Relaxed point defects in InSiS3 (R-3)

Each is one defect in a periodic cell, named by the atoms that it adds and removes. Nearby atoms may have rearranged, and its site needn't be the most stable one. Unless it was free, the lattice is the bulk crystal's, which may come from another functional.

One interstitial S atom (In10S31Si10, charge +1, atomic moments summing to 0.6 μB), loosely relaxed in r2SCAN+rVV10:
51
Lattice="0 -7.1721 -6.5051 9.3169 -5.3791 0 -3.1056 -8.9652 6.5051" pbc="T T T"
Si -0.085 -7.1 -5.437
S 2.041 -7.165 -4.996
S 8.198 -10.705 -4.914
S 5.158 -8.984 -4.917
S 8.151 -14.143 -4.662
S 2.112 -10.562 -4.481
S 1.452 -5.843 -3.067
Si 3.138 -5.5 -1.917
S 7.301 -16.043 -1.669
S 1.104 -12.42 -1.672
S 4.249 -7.273 -1.668
S 4.159 -14.274 -1.634
S 4.247 -10.726 -1.564
S 7.403 -12.486 -1.482
S 7.417 -8.99 -1.489
S 1.073 -8.819 -1.5
Si 3.12 -16.089 -1.162
Si 0.044 -10.651 -1.085
Si 6.302 -10.732 -0.969
S 1.624 -5.311 -0.409
In 0.024 -14.28 -0.151
In 6.208 -17.869 -0.055
In 6.201 -14.322 0.042
In 6.195 -7.152 0.02
In 3.136 -12.514 0.074
In 3.121 -8.972 0.135
In -0.026 -7.27 0.415
In -0.057 -3.401 0.447
Si 3.08 -16.14 1.095
Si 0.015 -10.744 1.153
Si 6.207 -10.731 1.284
Si 2.816 -5.306 1.434
S 4.947 -5.296 1.464
S -1.039 -12.528 1.554
S 5.138 -16.134 1.677
S 2.01 -14.371 1.654
S 5.183 -12.546 1.774
S 2.065 -10.767 1.762
S 5.189 -8.912 1.779
S -1.112 -9.071 1.857
S -1.056 -5.345 1.922
S 2.136 -7.242 2.02
S 1.042 -12.585 4.679
S 4.125 -14.373 4.783
S 4.17 -10.688 4.756
S 1.057 -8.95 4.764
S -2.102 -7.186 4.785
S -2.141 -10.853 4.896
Si 6.192 -14.37 5.326
In 3.108 -12.51 6.368
In 0.019 -10.791 6.376

One interstitial S atom (In10S31Si10, charge -1, atomic moments summing to 0.7 μB), loosely relaxed in r2SCAN+rVV10:
51
Lattice="0 -7.1721 -6.5051 9.3169 -5.3791 0 -3.1056 -8.9652 6.5051" pbc="T T T"
In 6.132 -10.676 -6.421
Si -0.011 -7.085 -5.419
S 2.04 -7.01 -4.893
S 8.321 -14.245 -4.794
S 5.194 -12.602 -4.789
S 8.276 -10.7 -4.823
S 5.523 -8.847 -4.678
S 3.197 -9.956 -4.565
S 1.732 -11.399 -4.32
S 7.265 -16.108 -1.706
S 4.121 -14.302 -1.725
S 7.29 -12.503 -1.724
S 4.179 -10.8 -1.667
S 1.049 -8.999 -1.727
S 7.258 -8.934 -1.656
S 1.097 -5.459 -1.736
S 1.002 -12.586 -1.573
S 4.183 -7.126 -1.636
Si 3.113 -16.091 -1.124
Si -0.003 -10.748 -1.122
Si 6.254 -10.732 -1.127
Si 3.102 -5.364 -1.05
In 6.257 -14.275 -0.093
In 3.152 -9.008 -0.089
In 6.181 -17.876 0.022
In 3.12 -12.572 0.041
In 6.267 -7.156 0.039
In 0.054 -7.15 -0.024
In 0.077 -3.542 -0.038
In -0.04 -14.273 0.056
Si 3.205 -16.026 1.128
Si 6.231 -10.771 1.127
Si 0.015 -10.716 1.133
Si 3.109 -5.525 1.232
S 5.286 -15.98 1.609
S -0.996 -8.906 1.63
S 2.133 -7.388 1.611
S 2.099 -14.303 1.707
S 5.203 -12.555 1.655
S -1.041 -12.469 1.718
S 2.083 -10.767 1.662
S 5.195 -8.994 1.665
S -1.048 -5.422 1.668
S -2.181 -10.532 4.543
S 1.021 -12.559 4.837
S 4.116 -10.705 4.829
S 1.033 -8.907 4.849
S -2.122 -7.043 4.825
S 4.066 -14.243 4.862
Si 6.147 -14.214 5.321
In -0.255 -10.681 6.226

One interstitial S atom (In10S31Si10, charge -3, atomic moments summing to 0.6 μB), relaxed in r2SCAN+rVV10:
51
Lattice="0 -7.1721 -6.5051 9.3169 -5.3791 0 -3.1056 -8.9652 6.5051" pbc="T T T"
In 6.227 -10.587 -6.091
S 3.843 -9.828 -5.898
Si 0.101 -7.179 -5.295
S 8.438 -10.732 -4.75
S 8.258 -14.25 -4.706
S 5.107 -12.557 -4.673
S 2.087 -7.248 -4.703
S 1.627 -11.124 -4.401
S 5.904 -8.765 -4.086
S 7.313 -16.148 -1.794
S 4.124 -14.429 -1.704
S 7.294 -12.477 -1.654
S 1.033 -8.967 -1.666
S 1.018 -12.617 -1.63
S 4.173 -10.736 -1.636
S 4.114 -7.227 -1.61
S 0.965 -5.359 -1.597
S 7.305 -8.973 -1.41
Si 0.036 -10.78 -1.178
Si 3.076 -5.397 -1.223
Si 3.13 -16.239 -1.099
Si 6.214 -10.75 -1.011
In 6.269 -17.952 -0.083
In 6.273 -14.31 -0.142
In 3.097 -12.596 -0.057
In -0.02 -14.541 0.116
In 3.087 -8.939 0.079
In 0.091 -7.142 0.139
In 6.14 -7.119 0.148
In -0.006 -3.589 0.259
Si 3.172 -4.887 1.011
Si -0.004 -10.784 1.066
Si 3.245 -16.181 1.196
Si 6.146 -10.838 1.235
S 5.371 -16.031 1.47
S 2.192 -7.089 1.544
S 2.194 -14.385 1.587
S -1.067 -12.532 1.621
S 5.122 -12.639 1.667
S 2.049 -10.819 1.653
S -0.992 -9.003 1.678
S 5.125 -9.064 1.8
S -1.151 -5.505 1.832
S 0.981 -13.03 4.005
S 1.188 -8.832 4.516
S -2.437 -10.78 4.666
S -2.089 -7.248 4.797
In 0.02 -10.979 4.912
S 4.119 -10.858 4.853
S 4.042 -14.239 5.018
Si 6.119 -14.312 5.455

In in place of one Si atom (In11S30Si9, charge +1), loosely relaxed in r2SCAN+rVV10:
50
Lattice="0 -7.1721 -6.5051 9.3169 -5.3791 0 -3.1056 -8.9652 6.5051" pbc="T T T"
In 6.197 -10.7 -6.416
In 3.168 -8.95 -6.408
S 8.167 -14.573 -4.807
S 5.152 -12.536 -4.805
S 2.042 -10.783 -4.848
S 8.147 -10.541 -4.769
S 5.212 -8.907 -4.761
S 2.312 -7.17 -4.795
In -0.006 -7.173 -4.151
S 7.204 -16.193 -1.695
S 4.132 -14.348 -1.718
S 1.014 -12.57 -1.709
S 7.294 -12.509 -1.741
S 4.152 -10.751 -1.742
S 0.966 -8.958 -1.729
S 7.25 -8.919 -1.653
S 4.203 -7.15 -1.669
S 1.055 -5.405 -1.686
Si -0.042 -10.791 -1.185
Si 6.22 -10.727 -1.182
Si 3.112 -16.132 -1.11
Si 3.138 -5.377 -1.139
In 6.201 -14.363 -0.069
In 3.121 -12.544 -0.053
In 3.118 -8.972 -0.069
In 6.175 -17.874 0.127
In 0.08 -14.345 0.089
In 0.001 -7.198 0.054
In 6.167 -7.228 0.139
In -0.054 -3.638 0.056
Si 0.002 -10.759 1.079
Si 6.201 -10.792 1.085
Si 3.093 -5.397 1.122
Si 3.128 -16.087 1.155
S 5.192 -12.583 1.606
S 2.068 -10.741 1.602
S -1.052 -8.993 1.645
S 5.189 -16.034 1.711
S 2.148 -14.273 1.705
S -1.015 -12.541 1.683
S 5.099 -9.061 1.683
S 2.089 -7.207 1.655
S -1.063 -5.462 1.686
S 1.043 -12.527 4.865
S 4.149 -10.759 4.878
S -2.069 -10.742 4.931
S 1.039 -8.967 4.866
S 4.177 -14.348 4.971
S -2.088 -7.198 4.971
Si 6.22 -14.354 5.124

In in place of one Si atom (In11S30Si9, charge -1), loosely relaxed in r2SCAN+rVV10:
50
Lattice="0 -7.1721 -6.5051 9.3169 -5.3791 0 -3.1056 -8.9652 6.5051" pbc="T T T"
In 6.245 -10.747 -6.471
In 3.107 -8.933 -6.458
In 0.008 -7.166 -4.975
S 5.156 -12.547 -4.775
S 2.064 -10.785 -4.786
S 5.208 -8.927 -4.838
S 8.134 -14.64 -4.715
S 8.112 -10.481 -4.711
S 2.406 -7.167 -4.725
S 7.232 -16.17 -1.655
S 4.139 -14.334 -1.716
S 1.021 -12.555 -1.675
S 7.25 -12.534 -1.688
S 4.145 -10.756 -1.693
S 1.01 -8.974 -1.669
S 7.225 -8.95 -1.654
S 4.172 -7.153 -1.629
S 1.048 -5.378 -1.642
Si 3.114 -16.129 -1.151
Si -0.018 -10.776 -1.126
Si 6.212 -10.743 -1.135
Si 3.118 -5.374 -1.088
In 0 -14.374 0.034
In 6.203 -14.349 -0.034
In 3.115 -12.554 -0.025
In 3.111 -8.963 -0.016
In -0.003 -7.184 0.021
In -0.018 -3.576 0.05
In 6.188 -17.944 0.068
In 6.229 -7.177 0.096
Si 3.127 -16.105 1.109
Si -0.006 -10.769 1.132
Si 6.2 -10.784 1.125
Si 3.104 -5.387 1.168
S 5.187 -16.056 1.671
S 2.135 -14.297 1.662
S -1.013 -12.551 1.705
S 5.181 -12.571 1.653
S 2.063 -10.753 1.651
S -1.041 -8.985 1.672
S 5.113 -9.037 1.689
S 2.074 -7.191 1.683
S -1.056 -5.463 1.681
S 4.15 -10.736 4.812
S 1.056 -8.954 4.807
S 4.153 -14.356 4.908
S 1.037 -12.543 4.883
S -2.071 -10.747 4.899
S -2.089 -7.182 4.9
Si 6.211 -14.349 5.551

In in place of one Si atom (In11S30Si9, charge -3), loosely relaxed in r2SCAN+rVV10:
50
Lattice="0 -7.1721 -6.5051 9.3169 -5.3791 0 -3.1056 -8.9652 6.5051" pbc="T T T"
In 3.098 -8.97 -6.497
In 0.001 -7.154 -4.979
S 5.206 -12.502 -4.871
S 5.203 -8.929 -4.868
S 2.111 -10.811 -4.844
S 8.131 -10.449 -4.761
S 2.406 -7.191 -4.77
S 8.139 -14.621 -4.75
S 7.002 -12.55 -1.946
S 1.122 -9.15 -1.93
S 1.124 -5.239 -1.796
S 7.247 -16.134 -1.66
S 4.147 -14.338 -1.701
S 1.003 -12.593 -1.654
S 4.115 -10.71 -1.672
S 7.228 -8.976 -1.67
S 4.192 -7.119 -1.697
Si 3.108 -16.118 -1.172
Si 0.016 -10.752 -1.159
Si 6.197 -10.781 -1.171
Si 3.122 -5.342 -1.165
In 2.998 -8.897 -0.09
In 3.166 -19.702 -0.019
In 6.216 -17.9 0.042
In 0.006 -14.396 -0.01
In 6.318 -14.267 -0.032
In 3.12 -12.531 -0.044
In -0.065 -7.232 0
In 6.226 -7.203 0.062
In -0.023 -3.69 0.067
Si 3.118 -16.11 1.081
Si -0.045 -10.756 1.124
Si 6.221 -10.751 1.105
Si 3.142 -5.415 1.097
S 5.166 -16.035 1.633
S 2.138 -14.303 1.641
S -0.987 -12.607 1.622
S 5.181 -12.543 1.63
S 2.034 -10.746 1.624
S 5.058 -9.027 1.598
S 2.232 -7.179 1.752
S -1.203 -9.209 1.911
S -1.141 -5.327 1.851
S 1.092 -12.516 4.849
S 4.175 -10.709 4.782
S 1.057 -8.978 4.768
S 4.175 -14.361 4.874
S -2.096 -10.764 4.929
S -2.1 -7.185 4.873
Si 6.216 -14.347 5.547

In in place of one S atom (In11S29Si10, charge +1), relaxed in r2SCAN+rVV10:
50
Lattice="0 -7.1721 -6.5051 9.3169 -5.3791 0 -3.1056 -8.9652 6.5051" pbc="T T T"
Si -0.077 -7.157 -5.363
S 5.131 -12.568 -5.026
S 2.147 -10.832 -4.918
S 8.259 -14.353 -4.797
S 8.182 -10.759 -4.834
S 2.008 -7.153 -4.815
S 5.127 -8.866 -4.662
In 4.279 -7.365 -2.403
S 7.231 -12.583 -1.674
S 7.263 -9.011 -1.656
S 0.835 -5.211 -1.712
S 7.301 -16.124 -1.637
S 4.156 -14.343 -1.614
S 1.086 -12.532 -1.629
S 4.166 -10.752 -1.615
S 1.147 -8.956 -1.617
Si 2.974 -5.237 -1.548
Si 3.095 -16.114 -1.069
Si 6.244 -10.787 -1.081
Si 0.053 -10.747 -1.088
In 0.009 -7.133 -0.056
In -0.041 -17.882 0.014
In 6.2 -17.93 0.046
In -0.009 -14.303 0.025
In 6.211 -7.301 0.02
In 6.254 -14.362 0.052
In 3.137 -12.582 0.055
In 0.014 -3.556 0.077
In 3.144 -9.116 0.203
Si 3.116 -5.397 0.76
Si 3.139 -16.123 1.188
Si 6.256 -10.803 1.187
Si 0.011 -10.747 1.175
S 2.123 -7.144 1.514
S 5.203 -16.15 1.729
S 5.193 -12.583 1.72
S -1.023 -12.548 1.703
S -0.994 -8.948 1.708
S -1.002 -5.411 1.725
S 2.069 -14.379 1.791
S 2.071 -10.826 1.778
S 5.227 -9.028 1.786
S 4.13 -14.388 4.79
S 0.991 -12.348 4.793
S -2.091 -10.714 4.842
S 4.132 -10.725 4.869
S 1.037 -8.89 4.884
S -2.096 -7.139 4.866
Si 6.195 -14.325 5.382
In 3.087 -12.614 6.371

In in place of one S atom (In11S29Si10, charge +3), loosely relaxed in r2SCAN+rVV10:
50
Lattice="0 -7.1721 -6.5051 9.3169 -5.3791 0 -3.1056 -8.9652 6.5051" pbc="T T T"
Si -0.082 -7.14 -5.34
S 2.192 -10.835 -4.959
S 2.05 -7.13 -4.985
S 5.202 -12.538 -4.928
S 8.18 -10.747 -4.835
S 8.453 -14.374 -4.646
S 5.103 -8.834 -4.621
In 3.807 -7.164 -3.114
S 7.29 -16.093 -1.668
S 1.101 -12.483 -1.722
S 7.205 -12.495 -1.658
S 0.948 -5.345 -1.739
S 4.137 -14.332 -1.626
S 4.127 -10.563 -1.593
S 1.151 -8.911 -1.551
S 7.162 -8.871 -1.576
Si 3.03 -5.36 -1.328
Si 3.102 -16.132 -1.084
Si 0.038 -10.725 -1.111
Si 6.202 -10.707 -1.058
In 0.005 -14.26 -0.178
In 6.211 -17.915 0.001
In 6.234 -14.345 0.04
In 3.147 -12.51 -0.038
In -0.046 -7.161 0.014
In 0.035 -3.606 0.011
In 6.434 -7.269 0.349
In 3.035 -9.146 0.36
Si 3.171 -5.482 0.957
Si 3.168 -16.122 1.176
Si -0.019 -10.779 1.155
Si 6.223 -10.779 1.208
S -1.024 -12.612 1.621
S 5.22 -16.155 1.719
S 2.053 -14.382 1.731
S 5.154 -12.564 1.702
S -1.021 -8.98 1.72
S 2.089 -7.163 1.668
S -1.011 -5.372 1.714
S 2.025 -10.917 1.808
S 5.19 -8.994 1.831
S 1.043 -12.557 4.723
S 4.128 -14.512 4.838
S -2.08 -10.778 4.835
S 4.129 -10.75 4.846
S 1.051 -8.968 4.824
S -2.15 -7.179 4.8
Si 6.206 -14.376 5.391
In 3.164 -12.688 6.301
In 0.016 -10.79 6.396

In in place of one S atom (In11S29Si10, charge -1), relaxed in r2SCAN+rVV10:
50
Lattice="0 -7.1721 -6.5051 9.3169 -5.3791 0 -3.1056 -8.9652 6.5051" pbc="T T T"
Si -0.074 -7.166 -5.41
S 5.08 -12.483 -4.864
S 8.244 -10.76 -4.854
S 2.081 -10.736 -4.894
S 5.217 -9.006 -4.934
S 2.026 -7.157 -4.922
S 8.234 -14.326 -4.791
In 4.39 -7.437 -2.533
S 7.338 -16.118 -1.655
S 4.169 -14.336 -1.682
S 1.087 -12.507 -1.686
S 7.253 -12.541 -1.632
S 4.185 -10.753 -1.616
S 7.17 -8.956 -1.57
S 1.148 -8.904 -1.628
S 0.854 -5.245 -1.636
Si 2.99 -5.358 -1.39
Si 3.128 -16.128 -1.182
Si 0.096 -10.699 -1.121
Si 6.223 -10.774 -1.001
In 0.004 -14.317 -0.079
In 6.205 -17.953 -0.012
In 6.253 -14.364 -0.015
In 3.148 -12.517 0.022
In 0.049 -7.147 0.006
In -0.066 -3.565 0.082
In 3.337 -8.835 0.211
In 5.953 -7.366 0.263
Si 3.063 -5.35 0.924
Si 3.137 -16.168 1.068
Si 0.063 -10.748 1.132
Si 6.251 -10.843 1.278
S -0.983 -12.561 1.628
S 5.189 -16.175 1.654
S 2.075 -14.404 1.658
S 5.207 -12.669 1.699
S 2.122 -10.739 1.703
S -1.004 -8.991 1.683
S 2.055 -7.062 1.718
S -0.996 -5.467 1.763
S 5.288 -9.185 2.138
S 4.042 -14.393 4.807
S 0.922 -12.441 4.768
S -2.156 -10.726 4.788
S 4.161 -10.743 4.781
S 1.058 -8.906 4.782
S -2.134 -7.176 4.811
Si 6.114 -14.353 5.341
In 3.045 -12.592 6.364
In -0.062 -10.747 6.418

In in place of one S atom (In11S29Si10, charge -3), relaxed in r2SCAN+rVV10:
50
Lattice="0 -7.1721 -6.5051 9.3169 -5.3791 0 -3.1056 -8.9652 6.5051" pbc="T T T"
Si -0.026 -7.172 -5.452
S 8.289 -10.776 -4.86
S 2.011 -10.691 -4.893
S 5.231 -8.992 -4.891
S 2.054 -7.14 -4.919
S 8.268 -14.303 -4.848
S 5.065 -12.309 -4.693
In 4.441 -7.478 -2.336
S 4.144 -14.36 -1.655
S 1.059 -12.503 -1.656
S 4.208 -10.971 -1.688
S 7.252 -9.106 -1.724
S 0.933 -8.96 -1.703
S 7.233 -16.186 -1.626
S 7.3 -12.601 -1.582
S 0.97 -5.311 -1.602
Si 3.103 -5.428 -1.253
Si 3.134 -16.144 -1.142
Si 6.222 -10.818 -1.059
Si -0.006 -10.726 -1.114
In 6.196 -17.97 0.003
In 0.038 -14.306 -0.043
In 6.231 -14.348 -0.004
In 3.252 -8.785 0.011
In -0.108 -3.577 -0.004
In 3.144 -12.486 0.066
In 0.093 -7.155 0.059
In 5.94 -7.164 0.166
Si 3.125 -16.156 1.113
Si 0.032 -10.755 1.143
Si 3.077 -5.314 1.061
Si 6.21 -10.774 1.221
S 5.183 -16.165 1.674
S 2.086 -14.373 1.686
S -0.996 -12.562 1.672
S 5.219 -12.625 1.7
S 2.076 -10.711 1.7
S -1.023 -8.996 1.707
S -1.037 -5.417 1.729
S 2.021 -6.997 1.836
S 5.219 -9.135 2.035
S 4.195 -14.246 4.7
S 0.946 -12.471 4.826
S 4.143 -10.754 4.806
S -2.105 -10.712 4.774
S 1.069 -8.918 4.82
S -2.021 -7.137 4.823
Si 6.198 -14.302 5.3
In 3.051 -12.623 6.402
In -0.042 -10.767 6.46

In in place of one S atom (In11S29Si10, charge +2, atomic moments summing to 0.6 μB), relaxed in r2SCAN+rVV10:
50
Lattice="0 -7.1721 -6.5051 9.3169 -5.3791 0 -3.1056 -8.9652 6.5051" pbc="T T T"
Si -0.002 -7.14 -5.332
S 5.175 -12.54 -4.904
S 2.18 -10.812 -4.931
S 5.223 -8.984 -4.877
S 2.115 -7.161 -4.914
S 8.25 -10.758 -4.815
S 8.466 -14.364 -4.657
In 3.883 -7.582 -2.806
S 7.304 -16.076 -1.671
S 4.15 -14.289 -1.66
S 1.09 -12.491 -1.683
S 7.191 -12.455 -1.67
S 0.924 -5.308 -1.706
S 7.098 -8.823 -1.568
S 4.087 -10.577 -1.54
S 1.134 -8.905 -1.527
Si 3.038 -5.358 -1.351
Si 3.128 -16.108 -1.157
Si 0.04 -10.726 -1.092
Si 6.175 -10.679 -1.05
In 0.024 -14.292 -0.095
In 6.215 -17.919 -0.008
In 6.228 -14.328 0.005
In 3.11 -12.576 0.037
In -0.052 -7.116 0.007
In 0.048 -3.568 0.006
In 3.016 -9.138 0.414
In 6.424 -7.205 0.361
Si 3.15 -5.44 0.936
Si 3.169 -16.144 1.098
Si -0.038 -10.77 1.171
Si 6.213 -10.764 1.217
S -1.041 -12.595 1.645
S 5.215 -16.145 1.676
S 2.057 -14.438 1.731
S 5.167 -12.559 1.711
S -1.037 -8.959 1.704
S 2.066 -7.131 1.665
S -1.029 -5.349 1.717
S 2.001 -10.915 1.842
S 5.191 -8.976 1.842
S 1.025 -12.525 4.739
S -2.094 -10.745 4.814
S 4.172 -10.715 4.78
S 1.064 -8.922 4.791
S -2.11 -7.168 4.822
S 4.126 -14.434 4.88
Si 6.208 -14.348 5.404
In 3.143 -12.581 6.366
In 0.02 -10.772 6.38

In in place of one S atom (In11S29Si10, charge -2, atomic moments summing to 0.6 μB), relaxed in r2SCAN+rVV10:
50
Lattice="0 -7.1721 -6.5051 9.3169 -5.3791 0 -3.1056 -8.9652 6.5051" pbc="T T T"
Si -0.045 -7.168 -5.427
S 2.044 -10.712 -4.895
S 5.223 -8.995 -4.903
S 2.041 -7.146 -4.91
S 8.259 -14.315 -4.806
S 5.072 -12.398 -4.763
S 8.27 -10.768 -4.849
In 4.446 -7.458 -2.396
S 4.157 -14.349 -1.665
S 1.065 -12.503 -1.671
S 4.197 -10.861 -1.66
S 1.048 -8.936 -1.67
S 7.28 -16.149 -1.64
S 7.276 -12.571 -1.609
S 7.215 -9.03 -1.647
S 0.918 -5.28 -1.622
Si 3.051 -5.389 -1.321
Si 3.13 -16.135 -1.156
Si 0.04 -10.708 -1.117
Si 6.223 -10.793 -1.033
In 0.017 -14.31 -0.055
In 6.201 -17.957 -0.002
In 6.241 -14.352 -0.004
In 3.141 -12.501 0.039
In 0.068 -7.156 0.029
In -0.082 -3.566 0.031
In 3.294 -8.804 0.118
In 5.966 -7.267 0.24
Si 3.073 -5.329 0.994
Si 3.128 -16.157 1.097
Si 0.045 -10.746 1.139
Si 6.233 -10.809 1.248
S 5.184 -16.166 1.669
S 2.079 -14.383 1.674
S -0.991 -12.555 1.655
S 5.209 -12.642 1.703
S 2.098 -10.722 1.701
S -1.017 -8.99 1.702
S -1.015 -5.442 1.742
S 2.035 -7.027 1.771
S 5.255 -9.159 2.086
S 4.12 -14.318 4.761
S 0.935 -12.451 4.805
S -2.126 -10.715 4.777
S 4.153 -10.747 4.799
S 1.064 -8.909 4.804
S -2.078 -7.153 4.816
Si 6.158 -14.324 5.324
In 3.05 -12.604 6.398
In -0.051 -10.749 6.444

Si in place of one In atom (In9S30Si11, charge +1), relaxed in r2SCAN+rVV10:
50
Lattice="0 -7.1721 -6.5051 9.3169 -5.3791 0 -3.1056 -8.9652 6.5051" pbc="T T T"
Si -0.004 -7.183 -5.374
S 5.18 -8.971 -4.852
S 8.29 -14.369 -4.823
S 5.104 -12.616 -4.801
S 2.053 -10.759 -4.822
S 8.252 -10.789 -4.824
S 2.062 -7.148 -4.828
S 7.237 -16.144 -1.705
S 4.124 -14.343 -1.718
S 1.05 -12.464 -1.723
S 4.213 -10.805 -1.71
S 7.267 -8.961 -1.682
S 4.151 -7.202 -1.67
S 7.463 -12.55 -1.553
S 0.932 -8.794 -1.543
S 0.945 -5.572 -1.537
Si 3.098 -16.143 -1.157
Si 6.276 -10.761 -1.138
Si -0.027 -10.716 -1.144
Si 3.083 -5.44 -1.116
In 6.179 -17.952 -0.003
In -0.004 -17.904 0
In 6.196 -14.369 -0.046
In -0.009 -14.318 -0.028
In 3.107 -12.57 -0.023
In 3.151 -9 -0.013
Si 0.018 -7.185 -0.015
In 6.226 -7.179 0.013
In 0.012 -3.578 -0.011
In 6.178 -3.614 -0.011
Si 3.103 -16.137 1.104
Si 6.241 -10.83 1.109
Si 0.03 -10.717 1.102
Si 3.047 -5.388 1.131
S -0.928 -8.801 1.507
S 1.875 -7.189 1.522
S -0.934 -5.575 1.517
S 5.179 -16.138 1.653
S 2.06 -14.349 1.653
S 5.189 -12.597 1.65
S -1.034 -12.481 1.671
S 2.094 -10.757 1.652
S 5.245 -9.026 1.686
S 4.129 -14.358 4.826
S 0.952 -12.595 4.815
S -2.063 -10.755 4.814
S 4.115 -10.772 4.811
S 1.028 -8.951 4.805
S -2.088 -7.171 4.822
Si 6.2 -14.351 5.375

Si in place of one In atom (In9S30Si11, charge -1), relaxed in r2SCAN+rVV10:
50
Lattice="0 -7.1721 -6.5051 9.3169 -5.3791 0 -3.1056 -8.9652 6.5051" pbc="T T T"
In 3.102 -8.974 -6.497
Si 0.001 -7.185 -5.372
S 8.299 -14.36 -4.833
S 5.18 -12.548 -4.823
S 2.084 -10.769 -4.839
S 8.288 -10.771 -4.825
S 5.196 -8.963 -4.833
S 2.069 -7.174 -4.829
S 7.245 -16.15 -1.68
S 4.141 -14.342 -1.683
S 1.029 -12.554 -1.688
S 7.228 -12.525 -1.736
S 4.124 -10.733 -1.677
S 0.996 -8.968 -1.718
S 7.227 -8.961 -1.674
S 4.161 -7.142 -1.691
S 1.058 -5.391 -1.697
Si 3.113 -16.129 -1.134
Si 6.201 -10.766 -1.143
Si 0.004 -10.749 -1.146
Si 3.101 -5.371 -1.135
In 6.218 -17.92 0.011
In 0.006 -14.346 -0.016
In 6.289 -14.294 -0.033
In 3.112 -12.539 -0.017
In 3.027 -8.918 -0.035
Si 0.004 -7.161 0.002
In 6.206 -7.192 0.024
In -0.007 -3.673 -0.004
In 6.221 -3.596 -0.003
Si 3.118 -16.134 1.123
Si -0.012 -10.751 1.112
Si 6.21 -10.744 1.115
Si 3.106 -5.397 1.122
S 5.179 -12.546 1.649
S 5.182 -16.121 1.662
S 2.074 -14.354 1.671
S -1.019 -12.566 1.659
S 2.057 -10.764 1.655
S -1.035 -8.988 1.688
S 5.131 -8.974 1.658
S 2.051 -7.149 1.672
S -1.066 -5.367 1.705
S 4.154 -14.357 4.834
S 1.046 -12.542 4.838
S -2.071 -10.771 4.84
S 4.149 -10.747 4.828
S 1.044 -8.973 4.825
S -2.08 -7.183 4.828
Si 6.218 -14.359 5.381

Si in place of one S atom (In10S29Si11, charge +2), loosely relaxed in r2SCAN+rVV10:
50
Lattice="0 -7.1721 -6.5051 9.3169 -5.3791 0 -3.1056 -8.9652 6.5051" pbc="T T T"
Si -0.007 -7.147 -5.23
S 5.253 -9.15 -4.861
S 8.234 -10.778 -4.761
S 2.159 -7.12 -4.81
S 8.444 -14.39 -4.644
Si 3.782 -7.029 -3.052
S 0.824 -5.251 -1.768
S 1.061 -12.495 -1.693
S 7.163 -12.496 -1.677
S 4.123 -10.567 -1.665
S 7.261 -16.098 -1.628
S 4.147 -14.317 -1.57
S 1.096 -8.929 -1.616
S 7.129 -8.836 -1.6
Si 2.975 -5.26 -1.624
Si 0.01 -10.715 -1.104
Si 6.189 -10.687 -1.088
Si 3.112 -16.1 -0.999
In 0 -14.247 -0.077
In 3.184 -12.417 -0.146
In -0.055 -7.128 -0.069
In 0.041 -3.577 0.001
In 6.191 -17.929 0.076
In 6.239 -14.352 0.086
In 3.041 -9.113 0.237
In 6.437 -7.235 0.287
Si 3.149 -5.48 0.683
Si -0.006 -10.763 1.163
Si 6.195 -10.769 1.18
Si 3.163 -16.28 1.265
S 2.083 -7.148 1.506
S 5.141 -5.426 1.454
S 2.18 -3.734 1.494
S -0.994 -12.587 1.678
S 5.117 -12.563 1.681
S 2.062 -10.918 1.744
S -0.998 -8.959 1.724
S -1.051 -5.387 1.692
S 5.231 -16.186 1.776
S 5.167 -8.983 1.777
S 1.983 -14.688 2.118
S 1.016 -12.399 4.698
S 4.165 -10.668 4.842
S 4.195 -14.416 4.906
S -2.041 -10.706 4.892
S 1.064 -8.888 4.912
S -2.117 -7.138 4.889
Si 6.254 -14.332 5.496
In 3.122 -12.575 6.337
In 0.063 -10.794 6.48

Si in place of one S atom (In10S29Si11, charge +4), loosely relaxed in r2SCAN+rVV10:
50
Lattice="0 -7.1721 -6.5051 9.3169 -5.3791 0 -3.1056 -8.9652 6.5051" pbc="T T T"
Si -0.098 -7.121 -5.286
S 5.205 -12.526 -5.04
S 2.116 -7.069 -5.002
S 8.13 -10.748 -4.828
S 8.511 -14.382 -4.603
S 4.954 -8.481 -4.006
Si 3.796 -6.69 -3.577
S 1.102 -12.455 -1.792
S 0.911 -5.352 -1.813
S 7.251 -16.114 -1.617
S 7.185 -12.542 -1.648
S 4.163 -10.577 -1.622
S 1.14 -8.924 -1.606
Si 3.025 -5.41 -1.605
S 4.099 -14.402 -1.485
S 7.223 -8.916 -1.518
Si 0.024 -10.708 -1.133
Si 6.226 -10.739 -1.033
Si 3.064 -16.152 -0.823
In -0.121 -14.169 -0.387
In 3.177 -12.423 -0.143
In -0.034 -7.189 -0.034
In 0.041 -3.672 0.014
In 6.17 -17.9 0.089
In 6.259 -14.342 0.109
In 3.057 -9.132 0.287
In 6.478 -7.323 0.399
Si 3.216 -5.538 0.725
Si 0.015 -10.778 1.135
Si 6.227 -10.798 1.234
S 2.268 -3.71 1.416
Si 3.19 -16.092 1.463
S -0.965 -12.645 1.583
S 2.126 -7.149 1.568
S 5.126 -12.576 1.707
S -0.976 -8.993 1.748
S -0.997 -5.421 1.724
S 2.067 -10.915 1.751
S 5.186 -9.01 1.843
S 5.26 -16.161 1.865
S 2.085 -14.291 1.972
S 1.034 -12.532 4.627
S 4.17 -14.598 4.84
S -2.108 -10.786 4.817
S -2.26 -7.154 4.765
S 4.087 -10.715 4.968
S 1.055 -8.981 4.957
Si 6.222 -14.386 5.43
In 3.162 -12.774 6.165
In -0.065 -10.863 6.289
